Relaxed structures: P63/m PrBr3(10-10) on P-3m1 CaMg2N2(0001)

2 cells of PrBr3(10-10) on 7 of CaMg2N2(0001), with [1-213] along [5-4-10]; the film is strained by +4.9% and +1.7% in the plane and −3.8% along its normal. The learned potential PET-MAD placed the film on the substrate, for up to three pairs of terminations. DFT then relaxed up to 6 Å on each side of the interface, with the rest of the substrate held and the rest of the film rigid, and the same atoms of each slab alone.

The interface (36 Br, 21 Ca, 42 Mg, 42 N and 12 Pr atoms), relaxed in r2SCAN+rVV10:
153
Lattice="-1.7616 9.1534 0 -7.0463 -6.1023 0 0 0 51.2" pbc="T T F"
Mg -7.046 -2.032 6.742
Mg -3.523 -2.032 6.742
Mg -5.285 1.019 6.742
Mg -1.761 1.019 6.742
Mg -7.046 4.07 6.742
Mg -3.523 4.07 6.742
Mg -1.761 7.121 6.742
N -7.046 -4.067 7.333
N -5.284 -1.016 7.333
N -1.761 -1.016 7.333
N -7.046 2.035 7.333
N -3.522 2.035 7.333
N -5.284 5.086 7.333
N -1.761 5.086 7.333
Ca -5.278 -3.047 8.935
Ca -7.04 0.004 8.935
Ca -3.516 0.004 8.935
Ca -8.801 3.055 8.935
Ca -5.278 3.055 8.935
Ca -1.755 3.055 8.935
Ca -3.516 6.106 8.935
N -7.045 -2.035 10.561
N -3.522 -2.034 10.561
N -5.284 1.017 10.561
N -1.761 1.017 10.561
N -7.045 4.068 10.561
N -3.522 4.068 10.561
N -1.761 7.119 10.561
Mg -7.046 -4.068 11.106
Mg -5.284 -1.017 11.106
Mg -1.761 -1.017 11.106
Mg -7.046 2.034 11.106
Mg -3.522 2.034 11.106
Mg -5.284 5.085 11.106
Mg -1.761 5.085 11.106
Mg -7.046 -2.034 12.795
Mg -3.523 -2.034 12.795
Mg -5.285 1.017 12.795
Mg -1.762 1.017 12.795
Mg -7.046 4.068 12.795
Mg -3.523 4.068 12.795
Mg -1.762 7.119 12.795
N -7.046 -4.068 13.354
N -5.285 -1.017 13.354
N -1.762 -1.017 13.354
N -7.046 2.034 13.354
N -3.523 2.034 13.354
N -5.285 5.085 13.354
N -1.762 5.085 13.354
Ca -5.285 -3.051 14.97
Ca -7.046 0 14.97
Ca -3.523 0 14.97
Ca 0 0 14.97
Ca -5.285 3.051 14.97
Ca -1.762 3.051 14.97
Ca -3.523 6.102 14.97
N -7.046 -2.034 16.587
N -3.523 -2.034 16.587
N -5.285 1.017 16.587
N -1.762 1.017 16.587
N -7.046 4.068 16.587
N -3.523 4.068 16.587
N -1.762 7.119 16.587
Mg -7.046 -4.068 17.145
Mg -5.285 -1.017 17.145
Mg -1.762 -1.017 17.145
Mg -7.046 2.034 17.145
Mg -3.523 2.034 17.145
Mg -5.285 5.085 17.145
Mg -1.762 5.085 17.145
Mg -7.045 -2.032 18.844
Mg -3.524 -2.034 18.842
Mg -5.285 1.02 18.843
Mg -1.759 1.015 18.84
Mg -7.044 4.07 18.846
Mg -3.523 4.066 18.843
Mg -1.759 7.12 18.843
N -7.047 -4.068 19.396
N -5.287 -1.012 19.395
N -1.758 -1.017 19.395
N -7.048 2.033 19.404
N -3.52 2.032 19.392
N -5.281 5.087 19.389
N -1.759 5.087 19.401
Ca -7.035 -6.09 21.022
Ca -5.277 -3.047 21.019
Ca -7.043 0.006 21.03
Ca -3.524 -0.003 21.008
Ca -1.762 3.046 21.012
Ca -5.287 3.055 21.027
Ca -3.527 6.102 21.005
N -3.526 -2.017 22.532
N -7.042 -2.031 22.613
N -5.285 1.025 22.612
N -1.751 1.018 22.596
N -7.033 4.085 22.558
N -3.52 4.057 22.569
N -1.767 7.109 22.633
Mg -7.037 -4.065 23.218
Mg -5.277 -1.011 23.213
Mg -1.778 -1.011 23.195
Mg -7.043 2.05 23.242
Mg -3.512 2.031 23.202
Mg -5.268 5.105 23.19
Mg -1.769 5.064 23.205
Br -7.896 2.958 25.784
Br -4.456 6.006 25.798
Br -5.818 0.535 27.034
Br -2.311 3.59 27.014
Pr -5.487 3.719 27.505
Pr -1.967 6.756 27.453
Br -5.771 -3.106 27.629
Br -2.228 -0.051 27.611
Br -7.802 2.809 29.351
Br -4.266 5.875 29.361
Pr -4.582 -0.901 29.483
Pr -1.057 2.151 29.483
Br -7.715 -0.845 29.741
Br -4.179 2.206 29.757
Br -5.557 -3.336 31.156
Br -2.034 -0.285 31.156
Br -5.417 0.078 32.311
Br -1.894 3.129 32.311
Br -6.745 -5.521 33.7
Br -3.222 -2.469 33.7
Pr -6.368 -2.395 33.969
Pr -2.844 0.656 33.969
Br -4.916 3.052 34.246
Br -1.393 6.104 34.246
Br -5.182 -0.205 35.826
Br -1.659 2.846 35.826
Pr -7.253 2.188 36.106
Pr -3.73 5.24 36.106
Br -5.112 -3.833 36.377
Br -1.589 -0.782 36.377
Br -4.676 2.766 37.763
Br -1.153 5.817 37.763
Br -8.059 3.129 38.918
Br -4.536 6.18 38.918
Br -5.897 0.623 40.359
Br -2.374 3.674 40.359
Pr -5.509 3.737 40.607
Pr -1.986 6.788 40.607
Br -5.814 -3.03 40.826
Br -2.291 0.021 40.826
Br -7.862 2.899 42.491
Br -4.339 5.95 42.491
Pr -4.597 -0.871 42.736
Pr -1.074 2.18 42.736
Br -7.799 -0.744 43.064
Br -4.276 2.307 43.064
Br -5.763 -3.082 44.494
Br -2.24 -0.031 44.494

The strained slab of P63/m PrBr3(10-10) alone (36 Br and 12 Pr atoms), relaxed in r2SCAN+rVV10:
48
Lattice="-1.7616 9.1534 0 -7.0463 -6.1023 0 0 0 32" pbc="T T F"
Br -7.815 2.864 6.597
Br -4.292 5.916 6.597
Br -5.798 0.534 8.01
Br -2.275 3.585 8.01
Pr -5.477 3.722 8.36
Pr -1.954 6.773 8.36
Br -5.724 -3.11 8.557
Br -2.201 -0.059 8.557
Br -7.783 2.826 10.252
Br -4.26 5.877 10.252
Pr -4.562 -0.894 10.437
Pr -1.038 2.158 10.437
Br -7.696 -0.832 10.686
Br -4.172 2.219 10.686
Br -5.533 -3.336 12.117
Br -2.01 -0.285 12.117
Br -5.393 0.078 13.272
Br -1.87 3.129 13.272
Br -6.721 -5.521 14.661
Br -3.198 -2.47 14.661
Pr -6.343 -2.395 14.931
Pr -2.82 0.656 14.931
Br -4.892 3.052 15.207
Br -1.369 6.103 15.207
Br -5.158 -0.205 16.787
Br -1.635 2.846 16.787
Pr -7.229 2.188 17.067
Pr -3.705 5.239 17.067
Br -5.088 -3.834 17.338
Br -1.565 -0.782 17.338
Br -4.652 2.766 18.724
Br -1.129 5.817 18.724
Br -8.035 3.129 19.879
Br -4.512 6.18 19.879
Br -5.873 0.622 21.32
Br -2.35 3.674 21.32
Pr -5.485 3.737 21.568
Pr -1.962 6.788 21.568
Br -5.79 -3.031 21.788
Br -2.267 0.02 21.788
Br -7.838 2.898 23.452
Br -4.315 5.95 23.452
Pr -4.572 -0.872 23.697
Pr -1.049 2.179 23.697
Br -7.775 -0.744 24.025
Br -4.252 2.307 24.025
Br -5.739 -3.082 25.455
Br -2.216 -0.031 25.455
